Relaxed surfaces of DyPtIn (P-62m)

Miller indices refer to the conventional cell with roughly a = 7.6 Å, c = 3.9 Å. A slab's termination, or an adsorbate's site, needn't be the most stable one. Unless it was free, the lattice is the bulk crystal's, which may come from another functional.

A (30-32) slab (24 Dy, 24 In and 24 Pt atoms), relaxed in r2SCAN:
72
Lattice="7.6263 0 0 0 17.5276 0 0 0 26.104" pbc="T T F"
In 0.905 17.35 7.539
Dy 2.317 14.464 7.902
In 1.927 11.131 8.03
Pt 0.168 2.29 8.118
Dy 3.001 2.4 8.124
In 0.822 4.983 8.153
Pt 3.608 17.056 8.171
Pt 3.612 5.35 8.281
Dy 2.227 7.894 8.562
In 4.751 9.996 8.908
In 5.713 3.769 9.188
Dy 5.972 7.039 9.24
Pt 3.869 12.544 9.391
Pt 0.14 15.398 9.439
Pt 7.593 9.561 9.465
Dy 6.904 12.435 9.485
In 5.013 15.048 9.487
Dy 6.094 0.502 9.706
Dy 2.332 17.059 10.59
In 1.021 2.513 10.672
Pt 3.841 2.138 10.825
Dy 3.103 5.028 10.942
Pt 7.569 5.036 10.866
Pt 3.797 7.949 10.929
In 1.868 13.723 10.919
In 0.932 7.559 11.319
Dy 2.258 10.456 11.267
Dy 6.073 9.609 12.001
In 4.787 12.502 11.982
Pt 3.882 15.073 12.2
Dy 6.934 15.076 12.246
Pt 0.022 0.45 12.294
Pt 7.62 12.14 12.296
In 5.673 6.342 12.397
In 4.823 0.115 12.636
Dy 6.096 3.051 12.575
Dy 2.283 2.069 13.529
In 1.01 5.004 13.468
In 1.86 16.305 13.707
Pt 3.835 4.67 13.81
Pt 3.807 10.508 13.808
Pt 0.069 7.575 13.904
Dy 3.12 7.572 13.858
In 0.974 10.146 14.122
Dy 2.259 13.039 14.103
Dy 6.071 12.191 14.837
In 4.745 15.088 14.785
Pt 3.756 0.084 15.238
Dy 6.916 0.092 15.162
In 5.682 8.924 15.185
Pt 7.611 14.698 15.175
Pt 0.028 2.982 15.279
In 4.834 2.607 15.432
Dy 6.145 5.589 15.514
Dy 2.281 4.618 16.398
In 1.2 7.599 16.617
Dy 3.091 10.212 16.619
Pt 3.779 13.087 16.639
Pt 3.954 7.249 16.665
Pt 0.056 10.104 16.713
In 1.9 1.35 16.916
Dy 2.159 15.608 16.864
In 0.938 12.652 17.196
Dy 6.04 14.753 17.542
Pt 7.425 17.298 17.823
Pt 7.421 5.591 17.933
In 4.635 0.137 17.951
Dy 6.814 2.72 17.98
Pt 3.981 2.83 17.986
In 5.74 11.516 18.074
Dy 6.131 8.183 18.202
In 4.719 5.297 18.565

A (10-11) slab (12 Dy, 12 In and 12 Pt atoms), relaxed in r2SCAN with the first 14 atoms held:
36
Lattice="7.6263 0 0 3.8132 7.6399 0 0 0 28.3089" pbc="T T F"
In 0.993 1.409 11.854
Pt 3.813 0.992 12.097
Dy 3.099 3.861 12.65
Pt 7.626 3.861 12.65
Pt 3.813 6.729 13.203
In 8.619 6.312 13.446
Dy 6.077 1.54 13.999
In 5.641 4.826 14.31
Dy 2.263 0.472 14.621
In 8.619 3.34 15.174
Pt 3.813 2.923 15.416
Dy 3.099 5.791 15.97
Pt 7.626 5.791 15.97
Pt 7.626 1.02 16.523
In 5.624 0.719 7.819
Dy 6.119 4.244 8.214
In 4.683 7.118 8.488
Pt 7.441 6.723 8.873
Pt 7.619 1.949 9.251
Dy 2.998 1.875 9.421
In 8.727 4.409 9.928
Pt 3.909 4.713 9.92
Dy 9.906 7.177 10.764
In 5.671 2.818 11.013
Dy 6.108 6.144 11.328
In 4.782 0.61 16.728
Dy 6.085 3.514 17.253
In 5.659 6.818 17.606
Dy 2.239 2.389 17.986
In 8.754 5.275 18.615
Pt 3.915 4.908 18.725
Dy 6.828 0.151 19.152
Pt 3.839 0.116 19.287
Pt 7.389 3.026 19.61
In 4.689 2.502 20.153
Dy 6.16 5.429 20.348

A (20-21) slab (30 Dy, 30 In and 30 Pt atoms), relaxed in r2SCAN with the first 28 atoms held:
90
Lattice="10.8238 0 0 5.4503 14.2748 0 0 0 27.8594" pbc="T T F"
Pt 12.225 4.602 11.843
Pt 9.538 11.739 11.843
Dy 9.267 5.144 11.895
Dy 6.581 12.282 11.895
In 6.114 4.423 12.678
In 14.251 11.56 12.678
Pt 1.401 0.527 13.512
Dy 3.267 2.885 13.461
Pt 9.538 7.665 13.512
Dy 11.404 10.023 13.461
Dy 9.267 0.177 13.93
Pt 8.175 3.077 13.93
In 10.937 3.056 13.878
Dy 6.581 7.314 13.93
Pt 5.489 10.215 13.93
In 8.25 10.194 13.878
In 6.114 1.241 13.981
In 3.427 8.378 13.981
Pt 4.126 5.628 14.347
Pt 12.263 12.765 14.347
Dy 11.993 6.17 14.398
Dy 9.306 13.308 14.398
In 8.839 5.448 15.182
In 6.152 12.586 15.182
Pt 4.126 1.553 16.016
Dy 5.992 3.911 15.965
Pt 12.263 8.691 16.016
Dy 14.129 11.049 15.965
In 8.634 9.282 7.812
In 8.63 6.276 8.617
Dy 5.792 7.904 8.646
Dy 8.557 0.844 8.67
In 5.296 1.091 8.734
In 13.41 8.223 8.728
In 5.998 13.406 8.735
Pt 3.909 5.728 8.78
Pt 12.128 12.924 8.791
Pt 10.691 8.009 9.014
Pt 2.566 0.819 9.069
Dy 11.761 5.278 9.081
Dy 9.123 12.412 9.076
Pt 6.731 10.709 9.318
Pt 9.299 3.654 9.452
Dy 6.435 4.167 9.469
Dy 14.613 11.304 9.466
In 3.328 3.305 9.995
In 11.487 10.473 10.005
Dy 11.329 1.825 10.913
Pt 6.772 6.627 10.991
Dy 8.658 8.953 11.018
Pt 14.923 13.775 10.982
In 8.163 2.026 11.439
Pt 5.411 2.098 11.406
In 5.486 9.202 11.406
Pt 13.558 9.232 11.409
Dy 3.827 6.293 11.454
In 11.556 7.378 11.529
Dy 11.972 13.436 11.461
In 3.416 0.236 11.55
In 2.8 4.078 16.33
In 10.938 11.222 16.311
Dy 1.188 1.218 16.4
In 8.876 2.297 16.421
Dy 9.315 8.369 16.402
Pt 10.899 4.169 16.456
In 6.162 9.453 16.453
Pt 8.208 11.29 16.452
Dy 3.942 7.173 16.836
Pt 6.889 6.668 16.872
Pt 15.01 13.811 16.872
Dy 6.627 0.059 16.952
In 11.655 6.46 17.848
In 8.962 13.577 17.871
Pt 6.939 2.764 18.403
Dy 8.765 5.036 18.396
Dy 6.046 12.163 18.386
Pt 4.238 9.774 18.542
Dy 4.011 2.35 18.78
Dy 12.149 9.491 18.782
Pt 11.207 12.237 18.789
Pt 3.023 5.102 18.85
Pt 1.423 0.718 19.071
In 11.656 3.468 19.129
Pt 9.609 7.902 19.077
In 8.974 10.648 19.131
In 13.835 12.295 19.137
Dy 9.376 1.158 19.187
In 5.713 5.17 19.239
Dy 6.767 8.266 19.217
In 3.719 7.431 20.039
